Relaxed point defects in LaUPt2 (Pmmn)

Each is one defect in a periodic cell, named by the atoms that it adds and removes. Nearby atoms may have rearranged, and its site needn't be the most stable one. Unless it was free, the lattice is the bulk crystal's, which may come from another functional.

One interstitial H atom (HLa8Pt16U8, net moment 0.2 μB), relaxed in r2SCAN with the lattice free:
33
Lattice="-7.8216 -0.0072 0 11.7284 -4.3952 -11.2392 23.4487 -17.6025 -22.4784" pbc="T T T"
U 24.42 -18.694 -29.384
U 28.351 -18.691 -29.386
Pt 20.522 -18.685 -26.522
Pt 24.425 -18.683 -26.521
Pt 20.599 -16.504 -24.397
Pt 24.352 -16.501 -24.397
La 18.567 -14.374 -23.788
La 16.591 -16.506 -21.2
La 20.538 -16.507 -21.2
Pt 18.57 -14.317 -20.563
Pt 14.654 -14.355 -20.427
Pt 18.569 -12.1 -18.451
Pt 14.658 -12.104 -18.437
U 12.694 -9.912 -18.147
U 16.625 -9.909 -18.145
U 10.747 -12.108 -15.563
U 14.658 -12.104 -15.576
Pt 8.798 -9.927 -15.282
Pt 12.701 -9.925 -15.283
Pt 8.653 -7.703 -13.316
Pt 12.849 -7.7 -13.316
La 10.749 -9.758 -12.519
La 10.754 -5.645 -12.519
La 6.842 -5.431 -12.548
H 10.751 -7.702 -11.303
La 4.857 -7.708 -9.981
La 8.824 -7.702 -9.981
Pt 6.839 -5.488 -9.324
Pt 2.934 -5.458 -9.188
Pt 2.934 -3.303 -7.18
Pt 6.845 -3.299 -7.231
U -0.977 -3.306 -4.368
U 2.934 -3.303 -4.375
